Relaxed structures from a DFT study of one NH3 molecule in hydrogenated amorphous silicon carbide (SiC:H) with 42% H (modelled as Si40C44H60)

They can include metastable forms, forms that only their symmetry keeps from distorting, and reference structures, such as a clean host or a free molecule. Many lattices were held, and may come from another functional. Learned potentials proposed many of the starting structures, and made any amorphous part.

A cell of the film with one added NH3 (44 C, 63 H, 1 N and 40 Si atoms), relaxed in r2SCAN+rVV10:
148
Lattice="11.5108 0.0147 0.3365 0.017 11.3964 0.351 0.337 0.3487 11.2962" pbc="T T T"
C 2.853 0.76 0.277
H 0.647 6.477 0.272
H 7.387 1.237 0.374
Si 1.094 1.457 0.434
H 10.181 3.819 0.446
H 4.92 6.118 0.454
H 6.621 8.056 0.522
H 8.899 6.195 0.607
C 4.537 3.416 0.719
C 8.001 0.49 0.927
C 11.12 0.327 1.006
Si 10.321 8.077 0.964
H 3.732 4.044 1.118
H 5.339 10.146 1.109
Si 9.578 1.481 1.236
H 6.943 5.329 1.418
C 9.409 6.569 1.504
H 5.075 2.968 1.56
Si 1.646 8.917 1.708
H 10.161 5.806 1.759
C 1.039 2.527 1.983
H 1.783 3.337 2.007
C 5.237 10.508 2.139
H 1.922 5.705 2.197
Si 6.719 0.146 2.301
H 4.707 6.698 2.316
Si 3.556 11.427 2.251
H 11.568 3.015 2.444
H 6.658 8.427 2.384
C 11.206 8.906 2.439
H 6.214 1.533 2.541
C 7.148 5.186 2.488
H 9.618 1.992 2.638
H 7.725 4.252 2.551
Si 2.305 7.054 2.707
H 8.24 8.991 2.764
Si 8.271 6.639 2.943
C 2.742 9.869 2.92
Si 11.002 10.689 2.868
H 6.194 5.02 2.983
H 3.755 2.26 3.095
C 4.166 7.206 3.126
C 7.446 8.312 3.134
Si 4.41 9.121 3.217
C 3.332 1.265 3.275
H 9.622 10.864 3.367
Si 1.485 1.478 3.538
H 11.386 4.967 3.812
C 0.623 11.18 4.015
H 3.817 0.867 4.175
C 1.218 7.732 4.184
Si 10.858 8.097 4.207
H 4.095 4.804 4.308
H 1.875 5.082 4.297
C 7.293 11.001 4.372
C 9.366 6.647 4.461
Si 1.791 9.707 4.49
H 8.331 11.302 4.511
H 0.609 3.428 4.635
H 6.676 0.229 4.702
Si 4.495 6.193 4.71
Si 6.91 9.199 4.731
H 8.538 3.712 4.761
H 6.446 4.787 4.923
Si 10.446 5.247 4.938
H 10.001 2.764 5.023
C 5.062 9.267 4.952
H 9.776 0.444 5.08
C 1.221 2.621 5.052
H 2.211 3.083 5.185
Si 1.584 6.216 5.2
C 9.481 3.679 5.323
C 6.26 5.766 5.383
H 4.786 8.305 5.413
H 4.52 0.356 5.819
Si 7.967 6.577 5.818
C 10.575 9.173 5.766
Si 10.998 11.05 5.762
C 3.18 6.618 6.076
C 7.558 8.319 6.279
H 5.958 5.496 6.409
C 11.474 5.934 6.403
C 2.509 9.834 6.387
Si 4.394 10.28 6.36
H 8.256 11.484 6.526
Si 0.592 2.146 6.774
H 3.403 5.892 6.874
Si 9.064 9.157 6.899
Si 11.388 7.801 6.979
Si 2.299 8.062 6.993
C 11.54 0.361 7.061
Si 9.171 3.784 7.155
C 8.431 5.537 7.393
C 8.471 10.905 7.428
H 5.39 7.147 7.539
H 8.132 2.824 7.631
Si 0.264 4.927 7.611
H 1.719 4.616 7.712
Si 6.383 8.227 7.742
H 7.425 5.248 7.752
H 3.798 0.426 7.923
H 6.383 1.056 7.933
C 5.493 9.863 7.869
Si 1.53 10.801 7.852
C 10.806 3.353 8.01
C 10.012 8.09 8.225
Si 6.882 11.048 8.425
Si 9.973 11.41 8.416
C 2.852 0.334 8.473
H 4.399 3.328 8.514
Si 2.18 2.092 8.586
Si 8.884 6.731 8.773
C 2.701 7.821 8.795
H 4.861 9.841 8.768
H 3.766 8.033 8.927
H 2.592 6.741 8.976
H 11.513 5.788 9.136
C 3.576 3.188 9.229
C 7.343 7.664 9.279
Si 10.414 9.444 9.438
C 0.645 10.072 9.404
H 3.174 4.185 9.457
C 9.926 0.895 9.674
H 6.653 6.938 9.739
Si 10.681 2.616 9.769
C 0.912 2.032 9.921
H 9.367 5.964 9.957
Si 1.673 8.702 10.086
C 7.24 10.663 10.203
H 5.573 1.744 10.427
H 11.468 6.979 10.494
H 4.774 10.906 10.455
Si 7.714 8.903 10.634
Si 3.338 11.174 10.596
H 4.728 7.633 10.74
Si 4.315 2.446 10.823
H 6.384 11.033 10.767
Si 11.591 11.709 10.77
N 4.745 6.625 10.884
C 0.495 7.557 10.909
H 3.782 6.337 11.058
C 9.504 9.412 11.104
Si 8.79 11.234 11.051
H 8.899 3.674 11.218
C 9.937 3.332 11.333
C 2.727 9.561 11.315
H 5.576 4.406 11.475
H 3.662 9.011 11.521

A cell of the film with one added NH3 (44 C, 63 H, 1 N and 40 Si atoms), relaxed in r2SCAN+rVV10:
148
Lattice="11.5108 0.0147 0.3365 0.017 11.3964 0.351 0.337 0.3487 11.2962" pbc="T T T"
C 2.861 0.791 0.246
H 0.662 6.474 0.24
H 7.402 1.229 0.33
Si 1.095 1.466 0.407
H 10.184 3.816 0.414
C 4.098 3.767 0.527
H 6.617 8.046 0.498
H 3.155 4.323 0.581
H 8.915 6.188 0.576
C 8.011 0.483 0.889
Si 10.333 8.074 0.935
C 11.131 0.328 0.974
H 5.334 10.141 1.066
Si 9.583 1.475 1.202
H 6.919 5.329 1.4
H 4.466 3.609 1.545
C 9.422 6.564 1.475
H 10.175 5.802 1.732
Si 1.67 8.925 1.668
C 1.031 2.526 1.963
H 1.764 3.344 1.995
C 5.239 10.504 2.096
H 1.889 5.713 2.172
H 4.691 6.686 2.24
Si 3.565 11.434 2.218
Si 6.719 0.142 2.252
H 6.201 1.539 2.444
H 11.554 3 2.432
H 6.67 8.424 2.35
C 11.22 8.909 2.406
H 7.776 4.248 2.482
C 7.17 5.166 2.457
H 9.616 1.987 2.604
Si 2.298 7.054 2.67
H 8.253 8.98 2.737
Si 11.014 10.689 2.837
Si 8.28 6.632 2.91
C 2.75 9.874 2.891
H 3.753 2.273 3.034
H 6.237 4.97 2.98
C 4.167 7.198 3.062
C 7.454 8.304 3.103
C 3.344 1.276 3.238
Si 4.415 9.115 3.174
H 9.634 10.867 3.337
Si 1.495 1.474 3.509
H 11.392 4.965 3.784
C 0.633 11.176 3.987
H 3.851 0.902 4.138
C 1.224 7.731 4.154
Si 10.867 8.099 4.178
H 4.118 4.808 4.277
H 1.88 5.079 4.266
C 7.284 11.006 4.327
H 6.237 2.51 4.354
C 9.377 6.651 4.43
Si 1.798 9.698 4.463
H 8.321 11.312 4.471
H 0.617 3.424 4.602
H 6.657 0.227 4.653
H 8.544 3.731 4.723
Si 4.506 6.211 4.658
Si 6.913 9.203 4.693
H 6.461 4.832 4.885
Si 10.453 5.25 4.909
C 5.065 9.25 4.913
H 9.781 0.437 5.047
C 1.226 2.617 5.021
H 9.999 2.767 4.985
H 2.215 3.08 5.161
Si 1.59 6.215 5.167
N 5.881 2.404 5.305
C 9.483 3.683 5.289
C 6.268 5.809 5.338
H 5.116 3.071 5.402
H 4.802 8.284 5.373
C 10.587 9.169 5.745
Si 11.005 11.046 5.731
H 4.49 0.337 5.768
Si 7.977 6.597 5.782
H 6.619 2.687 5.949
C 3.189 6.61 6.037
C 7.565 8.332 6.252
Si 4.39 10.273 6.32
H 5.961 5.536 6.362
C 11.482 5.929 6.376
C 2.509 9.809 6.362
H 8.254 11.49 6.497
Si 0.594 2.137 6.74
H 3.421 5.87 6.82
Si 9.07 9.165 6.872
C 11.546 0.353 7.029
Si 11.392 7.792 6.962
Si 2.319 8.043 6.982
Si 9.18 3.791 7.122
C 8.429 5.539 7.355
C 8.473 10.915 7.4
H 5.388 7.158 7.495
H 8.136 2.832 7.597
Si 0.268 4.923 7.585
H 1.722 4.614 7.701
H 7.42 5.246 7.703
Si 6.381 8.237 7.708
C 5.494 9.869 7.836
Si 1.534 10.785 7.819
H 3.793 0.422 7.878
H 6.389 1.063 7.951
C 10.809 3.349 7.977
C 10.004 8.085 8.2
C 2.851 0.319 8.434
H 4.494 3.01 8.374
Si 6.882 11.051 8.401
Si 9.981 11.406 8.386
Si 2.184 2.075 8.538
Si 8.874 6.726 8.746
H 4.857 9.839 8.731
C 2.725 7.793 8.789
H 2.569 6.72 8.979
H 3.792 7.978 8.96
C 3.662 3.103 9.088
H 11.501 5.783 9.108
H 3.409 4.169 9.165
C 7.324 7.653 9.257
Si 10.419 9.437 9.412
C 0.654 10.062 9.375
C 9.941 0.889 9.644
Si 10.689 2.614 9.738
H 6.637 6.933 9.733
C 0.925 2.042 9.888
H 9.354 5.953 9.926
Si 1.699 8.704 10.064
C 7.25 10.655 10.175
H 4.807 11.003 10.411
H 11.495 6.995 10.456
Si 7.711 8.898 10.615
Si 3.361 11.199 10.561
H 5.645 1.971 10.67
H 6.4 11.032 10.743
Si 11.606 11.708 10.738
Si 4.269 2.544 10.813
C 0.513 7.564 10.886
Si 8.803 11.225 11.019
C 9.508 9.402 11.075
H 8.903 3.667 11.185
C 9.942 3.328 11.301
H 5.16 4.757 11.305
C 2.776 9.566 11.276
H 3.708 8.992 11.445

A cell of the film with one added NH3 (44 C, 63 H, 1 N and 40 Si atoms), relaxed in r2SCAN+rVV10:
148
Lattice="11.5108 0.0147 0.3365 0.017 11.3964 0.351 0.337 0.3487 11.2962" pbc="T T T"
C 2.928 0.835 0.337
H 7.454 1.187 0.45
H 0.76 6.446 0.353
Si 1.143 1.438 0.515
H 10.254 3.774 0.516
H 6.675 7.999 0.62
H 9.018 6.135 0.71
H 2.662 4.399 0.835
C 8.072 0.446 1.005
Si 10.424 8.035 1.045
C 11.19 0.284 1.074
H 5.412 10.14 1.188
Si 9.648 1.437 1.308
H 5.107 4.263 1.325
H 7.04 5.331 1.543
C 9.532 6.527 1.597
Si 1.749 8.901 1.773
N 4.688 3.56 1.931
H 10.288 5.773 1.866
C 1.068 2.466 2.091
H 1.822 3.261 2.14
H 0.091 2.943 2.235
C 5.308 10.505 2.217
H 5.469 3.032 2.323
H 1.975 5.684 2.323
Si 3.63 11.449 2.319
Si 6.805 0.107 2.387
H 4.782 6.684 2.368
H 6.748 8.376 2.473
C 11.298 8.868 2.518
H 6.334 1.502 2.65
H 7.879 4.242 2.633
C 7.293 5.172 2.6
H 9.681 1.943 2.712
H 4.268 4.077 2.707
Si 2.378 7.035 2.79
H 8.319 8.978 2.851
Si 11.072 10.644 2.939
Si 8.397 6.623 3.034
C 2.817 9.861 2.987
H 6.368 5.011 3.137
C 4.247 7.182 3.193
C 7.541 8.281 3.221
Si 4.482 9.112 3.288
C 3.364 1.175 3.425
H 3.82 2.162 3.368
H 9.685 10.814 3.424
Si 1.518 1.411 3.63
H 11.474 4.932 3.906
C 0.673 11.116 4.1
H 3.775 0.672 4.308
C 1.302 7.697 4.27
Si 10.945 8.058 4.297
H 4.159 4.79 4.438
H 1.958 5.036 4.4
C 7.369 10.959 4.46
C 9.464 6.617 4.56
Si 1.866 9.667 4.564
H 8.407 11.26 4.599
H 0.654 3.379 4.706
H 6.749 0.19 4.784
H 8.607 3.702 4.831
Si 4.577 6.185 4.793
Si 6.985 9.158 4.818
H 6.506 4.744 5.028
Si 10.532 5.208 5.031
C 5.135 9.236 5.03
C 1.251 2.565 5.127
H 10.055 2.729 5.088
H 9.826 0.377 5.157
H 2.246 3.013 5.275
Si 1.666 6.181 5.29
C 9.546 3.648 5.397
C 6.334 5.734 5.468
H 4.847 8.273 5.482
Si 11.048 10.984 5.843
H 4.603 0.314 5.925
Si 8.046 6.535 5.902
C 10.646 9.113 5.865
C 3.262 6.588 6.163
C 7.621 8.27 6.372
H 6.024 5.485 6.496
C 11.561 5.886 6.501
C 2.578 9.786 6.461
Si 4.464 10.237 6.452
H 8.315 11.424 6.618
Si 0.62 2.075 6.837
H 3.492 5.849 6.948
Si 9.13 9.1 6.992
C 11.585 0.289 7.135
Si 11.46 7.748 7.086
Si 2.39 8.022 7.096
Si 9.229 3.736 7.228
C 8.494 5.487 7.478
C 8.531 10.846 7.519
H 5.453 7.094 7.627
H 8.186 2.773 7.689
Si 0.334 4.864 7.704
H 1.786 4.544 7.838
H 7.484 5.195 7.823
Si 6.443 8.175 7.833
Si 1.574 10.727 7.926
H 3.822 0.343 7.974
H 6.458 0.998 8.039
C 5.555 9.808 7.964
C 10.858 3.297 8.081
C 10.068 8.031 8.323
H 4.628 2.355 8.365
Si 6.948 10.987 8.521
Si 10.033 11.347 8.503
Si 2.23 2 8.58
H 3.895 3.934 8.705
C 3.845 2.864 8.936
Si 8.941 6.669 8.869
C 2.805 7.777 8.901
H 4.918 9.782 8.859
C 2.902 11.634 8.884
H 2.64 6.706 9.093
H 3.875 7.95 9.067
H 11.562 5.715 9.233
C 7.391 7.6 9.383
Si 10.476 9.385 9.536
C 0.705 10.015 9.49
C 9.999 0.843 9.755
Si 10.75 2.568 9.84
H 6.706 6.878 9.859
C 0.995 2.005 9.978
H 9.42 5.901 10.052
Si 1.788 8.69 10.18
C 7.315 10.603 10.297
H 2.362 4.535 10.488
H 4.879 11.055 10.503
H 11.609 6.97 10.56
H 3.974 5.196 10.731
Si 7.777 8.846 10.74
Si 3.429 11.22 10.669
Si 4.079 2.772 10.835
Si 11.671 11.668 10.84
H 6.46 10.974 10.864
H 5.555 2.71 11.042
C 0.614 7.538 11.001
C 3.258 4.456 11.119
Si 8.868 11.179 11.138
C 9.571 9.354 11.202
H 8.97 3.628 11.288
C 10.009 3.286 11.405
C 2.859 9.575 11.387
H 3.795 9.008 11.557

A cell of the film with one added NH3 (44 C, 63 H, 1 N and 40 Si atoms), relaxed in r2SCAN+rVV10:
148
Lattice="11.2553 -0.079 0.1815 -0.0796 11.4437 -0.0946 0.1815 -0.0948 11.2771" pbc="T T T"
Si 0.399 6.781 0.043
C 0.792 2.996 0.055
H 6.093 7.761 0.104
C 6.626 2.821 0.374
C 2.009 5.906 0.363
C 1.693 0.093 0.608
H 9.584 5.566 0.577
H 1.78 8.853 0.686
H 3.255 3.571 0.884
Si 7.901 1.585 1.007
Si 1.911 4.188 0.995
H 2.679 6.471 1.02
H 4.346 10.04 1.003
C 9.373 2.81 1.092
H 4.457 1.685 1.212
H 6.396 3.509 1.203
Si 8.837 7.987 1.162
Si 11.016 11.253 1.204
H 7.574 5.809 1.313
Si 11.01 2.044 1.569
C 10.697 7.648 1.553
C 8.036 9.682 1.625
H 8.991 3.67 1.659
H 6.971 9.431 1.759
H 11.219 8.545 1.896
C 7.828 6.627 2
C 4.194 1.414 2.237
Si 2.375 0.739 2.262
H 6.885 7.024 2.387
H 10.688 6.97 2.42
H 5.401 10.369 2.523
H 3.687 8.359 2.604
C 7.407 0.956 2.775
C 0.873 1.856 2.829
H 4.024 4.191 2.775
C 1.473 4.636 2.788
H 0.415 4.961 2.76
H 8.369 6.196 2.852
Si 5.548 0.345 3.046
C 10.44 10.799 2.987
Si 8.5 10.888 3.036
H 2.052 5.524 3.067
H 4.398 6.976 3.108
Si 4.295 2.887 3.428
N 3.714 7.687 3.372
H 8.565 3.414 3.54
H 9.658 8.152 3.824
H 2.115 10.068 3.789
C 2.025 11.16 3.765
Si 1.44 3.181 3.921
Si 0.372 0.507 4.007
Si 7.548 2.416 3.955
H 4.124 8.176 4.169
Si 10.153 9.455 4.337
C 5.869 3.119 4.359
H 6.078 5.885 4.356
H 6.974 8.206 4.635
C 2.997 2.46 4.705
C 5.032 0.323 4.876
C 8.641 10.4 4.873
Si 3.156 0.581 5.125
H 9.798 4.693 5.114
H 3.3 5.447 5.135
H 5.221 10.782 5.167
Si 5.733 4.756 5.263
H 0.872 8.556 5.347
Si 5.862 1.793 5.725
C 7.81 1.858 5.729
Si 7.618 9.075 5.664
Si 0.096 3.086 5.75
H 10.212 6.638 5.804
C 11.205 8.997 5.827
C 10.968 1.077 5.931
C 3.949 4.981 5.892
Si 9.105 0.489 6.1
C 9.89 4.162 6.067
H 0.241 9.976 6.199
Si 3.239 3.291 6.332
H 4.417 8.31 6.544
Si 8.278 3.452 6.65
H 4.011 5.697 6.716
H 6.232 10.96 6.65
C 6.817 4.747 6.801
H 10.162 4.918 6.811
Si 10.211 7.702 6.837
C 6.565 9.95 6.837
C 2.573 0.259 6.945
H 2.51 8.984 6.915
C 1.473 3.079 7.101
C 8.409 8.102 7.139
C 4.785 2.366 7.175
Si 1.029 1.224 7.277
H 2.796 7.13 7.513
Si 5.245 8.995 7.573
Si 7.304 6.494 7.734
C 8.772 0.044 7.897
H 0.182 6.098 7.851
Si 2.632 10.094 7.877
H 8.658 2.94 7.99
H 1.252 3.617 8.033
Si 3.977 0.875 8.064
Si 5.783 3.693 8.095
Si 7.876 9.848 8.121
H 7.924 0.689 8.192
H 2.369 5.731 8.431
C 10.974 6.955 8.403
H 10.482 9.781 8.434
C 4.397 10.486 8.409
H 9.586 0.338 8.549
C 2.724 6.77 8.546
C 5.923 7.525 8.636
H 8.398 4.48 8.733
H 6.76 2.912 8.893
C 0.499 0.856 9.067
C 8.203 5.502 9.055
H 3.02 2.673 9.178
Si 4.465 6.534 9.309
Si 1.197 7.694 9.258
H 10.843 1.357 9.44
C 4.818 4.698 9.352
C 1.595 9.556 9.377
H 3.844 4.225 9.51
Si 11.262 10.451 9.508
C 3.308 1.708 9.62
H 10.156 3.071 9.586
Si 9.682 6.351 9.693
C 7.168 9.952 9.928
H 7.57 5.421 9.953
Si 5.358 10.59 10.015
H 9.286 8.61 10.085
Si 7.009 8.116 10.172
H 4.115 1.952 10.315
H 5.351 4.523 10.299
H 5.566 0.565 10.496
Si 1.709 1.374 10.501
C 8.811 7.743 10.54
H 2.656 5.79 10.658
H 4.375 6.907 10.733
H 7.297 3.309 10.866
Si 10.587 3.522 10.938
C 10.496 5.356 11.04
H 4.477 8.617 11.147
Si 2.435 9.86 11.076
C 10.27 10.351 11.076
H 5.871 2.351 11.246
C 4.29 9.694 11.239
H 10.422 9.289 11.292
Si 8.382 10.658 11.296

A cell of the film with one added NH3 (44 C, 63 H, 1 N and 40 Si atoms), relaxed in r2SCAN+rVV10:
148
Lattice="11.2553 -0.079 0.1815 -0.0796 11.4437 -0.0946 0.1815 -0.0948 11.2771" pbc="T T T"
C 0.771 2.99 0.05
Si 0.4 6.777 0.018
H 6.092 7.846 0.115
C 6.636 2.776 0.318
C 1.997 5.887 0.343
C 1.686 0.089 0.607
H 9.574 5.575 0.576
H 1.819 8.843 0.67
H 3.216 3.552 0.913
Si 7.894 1.573 1.002
Si 1.873 4.177 0.997
H 2.653 6.482 0.986
H 4.348 10.032 0.998
C 9.36 2.807 1.098
H 6.429 3.54 1.08
H 4.456 1.69 1.224
H 4.306 5.324 1.238
H 5.248 6.667 1.21
Si 8.886 8 1.177
Si 11.011 11.251 1.202
N 5.248 5.667 1.4
H 7.598 5.851 1.457
C 10.757 7.691 1.528
Si 10.996 2.039 1.569
H 0.045 8.671 1.637
C 8.048 9.68 1.623
H 8.971 3.663 1.664
H 6.988 9.409 1.755
C 8.012 6.625 2.111
C 4.186 1.398 2.241
Si 2.369 0.731 2.261
H 5.447 5.548 2.391
H 10.764 7.046 2.419
H 5.4 10.351 2.536
H 7.182 7.025 2.7
C 7.394 0.952 2.773
C 0.869 1.856 2.824
H 3.908 4.137 2.835
C 1.442 4.636 2.79
H 0.39 4.977 2.781
H 8.699 6.149 2.823
Si 5.54 0.33 3.05
C 10.433 10.803 2.985
Si 8.493 10.89 3.034
H 2.042 5.513 3.06
Si 4.266 2.853 3.449
H 8.539 3.42 3.535
H 9.669 8.154 3.819
H 2.106 10.064 3.78
C 2.014 11.155 3.765
Si 7.528 2.416 3.948
Si 1.425 3.174 3.926
Si 0.364 0.509 4.005
Si 10.148 9.46 4.335
C 5.848 3.12 4.354
H 6.051 5.892 4.365
H 6.961 8.21 4.639
C 2.971 2.438 4.723
C 5.021 0.32 4.881
C 8.632 10.4 4.869
Si 3.142 0.567 5.133
H 9.785 4.692 5.106
H 3.278 5.423 5.127
H 5.211 10.781 5.176
Si 5.715 4.754 5.265
H 0.872 8.579 5.367
Si 5.848 1.793 5.726
C 7.795 1.861 5.724
Si 7.61 9.078 5.664
Si 0.081 3.087 5.753
H 10.218 6.645 5.795
C 11.195 9.009 5.832
C 10.958 1.078 5.927
C 3.929 4.97 5.889
Si 9.095 0.493 6.094
C 9.876 4.165 6.062
H 0.217 9.99 6.206
Si 3.222 3.281 6.339
H 4.421 8.311 6.541
Si 8.264 3.455 6.645
H 3.983 5.692 6.708
H 6.234 10.968 6.65
C 6.804 4.751 6.797
H 10.146 4.923 6.804
Si 10.204 7.703 6.834
C 6.566 9.958 6.838
C 2.56 0.255 6.95
H 2.51 8.985 6.912
C 1.457 3.079 7.106
C 8.404 8.103 7.133
C 4.771 2.369 7.176
Si 1.017 1.222 7.277
H 2.782 7.125 7.482
Si 5.245 9 7.567
Si 7.297 6.497 7.731
H 0.167 6.095 7.85
C 8.773 0.05 7.89
Si 2.63 10.093 7.876
H 8.648 2.942 7.984
H 1.235 3.613 8.039
Si 3.968 0.875 8.065
Si 5.771 3.698 8.095
Si 7.88 9.855 8.117
H 7.926 0.693 8.192
H 2.362 5.726 8.406
C 10.963 6.955 8.4
H 10.477 9.778 8.434
C 4.395 10.49 8.403
H 9.591 0.343 8.537
C 2.716 6.766 8.516
C 5.924 7.532 8.635
H 8.389 4.484 8.73
H 6.754 2.909 8.871
C 0.491 0.855 9.066
C 8.192 5.503 9.054
H 3.019 2.677 9.185
Si 1.198 7.691 9.241
Si 4.456 6.542 9.287
H 10.834 1.352 9.443
C 4.824 4.71 9.358
C 1.594 9.553 9.373
H 3.863 4.224 9.549
Si 11.26 10.449 9.505
C 3.299 1.708 9.623
H 10.131 3.069 9.59
Si 9.67 6.351 9.693
C 7.177 9.961 9.918
H 7.559 5.42 9.952
Si 5.368 10.604 10.002
H 9.284 8.605 10.099
Si 7.014 8.13 10.171
H 4.108 1.943 10.32
H 5.387 4.574 10.295
H 5.581 0.583 10.457
Si 1.7 1.371 10.499
H 2.651 5.754 10.641
C 8.81 7.738 10.557
H 4.321 6.959 10.691
H 7.303 3.2 10.763
Si 10.564 3.521 10.94
C 10.486 5.356 11.04
H 4.476 8.641 11.112
Si 2.444 9.864 11.068
C 10.271 10.352 11.071
H 5.867 2.302 11.228
C 4.299 9.717 11.227
H 10.427 9.29 11.283
Si 8.386 10.658 11.294

A cell of the film with one added NH3 (44 C, 63 H, 1 N and 40 Si atoms), relaxed in r2SCAN+rVV10:
148
Lattice="11.2553 -0.079 0.1815 -0.0796 11.4437 -0.0946 0.1815 -0.0948 11.2771" pbc="T T T"
Si 0.463 6.737 0.047
Si 8.268 10.715 0.046
C 0.833 2.951 0.078
H 6.154 7.807 0.142
C 6.702 2.73 0.336
C 2.06 5.847 0.371
C 1.747 0.05 0.636
H 9.634 5.536 0.604
H 1.885 8.803 0.698
H 3.278 3.513 0.943
Si 7.957 1.534 1.032
Si 1.935 4.138 1.026
H 2.719 6.442 1.011
H 4.408 10.016 1.027
C 9.422 2.768 1.127
H 6.509 3.517 1.078
H 4.379 5.285 1.224
H 5.363 6.596 1.183
Si 8.95 7.962 1.207
Si 11.073 11.212 1.23
H 4.518 1.653 1.254
N 5.32 5.608 1.425
H 7.649 5.819 1.488
Si 11.057 2 1.598
C 10.822 7.654 1.556
H 9.033 3.625 1.692
H 0.109 8.636 1.662
C 8.11 9.641 1.652
H 7.05 9.37 1.782
C 8.079 6.585 2.141
Si 2.43 0.693 2.289
C 4.248 1.359 2.271
H 5.458 5.539 2.432
H 10.831 7.012 2.449
H 5.463 10.313 2.565
H 7.26 6.984 2.747
C 7.457 0.914 2.803
C 1.504 4.598 2.819
H 0.451 4.937 2.81
H 8.772 6.096 2.838
C 0.93 1.818 2.853
H 3.97 4.101 2.865
C 10.495 10.765 3.014
Si 5.603 0.292 3.079
H 2.103 5.476 3.088
Si 8.556 10.851 3.063
Si 4.33 2.816 3.476
H 8.602 3.382 3.565
H 9.729 8.116 3.847
H 2.17 10.026 3.808
C 2.076 11.117 3.793
Si 0.426 0.47 4.034
Si 7.591 2.378 3.978
Si 1.488 3.136 3.955
C 5.91 3.082 4.384
H 6.109 5.855 4.393
Si 10.21 9.422 4.363
H 7.025 8.17 4.669
C 3.034 2.401 4.75
C 5.083 0.282 4.91
C 8.696 10.362 4.898
H 9.847 4.654 5.135
Si 3.205 0.53 5.161
H 3.339 5.386 5.157
H 5.273 10.743 5.204
Si 5.776 4.716 5.293
H 0.933 8.536 5.391
Si 7.673 9.039 5.692
Si 5.91 1.755 5.754
C 7.857 1.823 5.753
Si 0.143 3.049 5.781
H 10.277 6.605 5.825
C 3.991 4.933 5.919
C 11.258 8.968 5.859
C 11.02 1.04 5.956
Si 9.157 0.455 6.123
C 9.938 4.126 6.091
H 0.284 9.949 6.233
Si 3.284 3.243 6.368
H 4.483 8.271 6.569
Si 8.326 3.417 6.673
H 4.046 5.655 6.738
H 6.294 10.928 6.678
C 6.866 4.714 6.825
H 10.209 4.885 6.832
Si 10.266 7.665 6.863
H 2.571 8.947 6.94
C 6.627 9.919 6.867
C 2.622 0.217 6.978
C 1.518 3.041 7.134
C 4.832 2.331 7.205
C 8.467 8.065 7.163
Si 1.079 1.184 7.305
H 2.845 7.087 7.512
Si 5.307 8.961 7.596
Si 7.36 6.459 7.76
C 8.835 0.011 7.919
H 0.23 6.056 7.878
Si 2.692 10.054 7.904
H 8.71 2.905 8.013
Si 4.03 0.836 8.094
H 1.296 3.575 8.068
Si 5.833 3.661 8.122
Si 7.941 9.817 8.145
H 7.988 0.654 8.221
H 2.425 5.688 8.435
C 11.027 6.917 8.428
C 4.457 10.45 8.43
C 2.779 6.728 8.545
H 10.54 9.739 8.462
H 9.653 0.304 8.566
C 5.986 7.493 8.664
H 8.457 4.447 8.753
H 6.817 2.871 8.894
C 0.553 0.816 9.094
C 8.256 5.465 9.08
H 3.081 2.637 9.214
Si 4.518 6.504 9.316
Si 1.26 7.653 9.271
C 4.886 4.672 9.387
C 1.657 9.515 9.401
H 10.895 1.313 9.472
Si 11.323 10.41 9.534
H 10.192 3.03 9.619
H 3.925 4.185 9.576
C 3.362 1.668 9.652
Si 9.733 6.312 9.722
C 7.24 9.922 9.947
H 7.624 5.376 9.979
Si 5.43 10.566 10.028
H 9.347 8.566 10.129
Si 7.078 8.091 10.198
H 4.169 1.904 10.35
H 5.449 4.531 10.324
H 5.647 0.546 10.477
Si 1.761 1.332 10.527
C 8.873 7.699 10.587
H 2.71 5.712 10.667
H 4.385 6.921 10.721
H 7.363 3.125 10.76
Si 10.626 3.482 10.969
C 10.548 5.318 11.069
Si 2.507 9.826 11.096
C 10.333 10.312 11.099
H 4.547 8.609 11.16
H 5.926 2.254 11.267
H 10.49 9.25 11.31
C 4.362 9.686 11.258
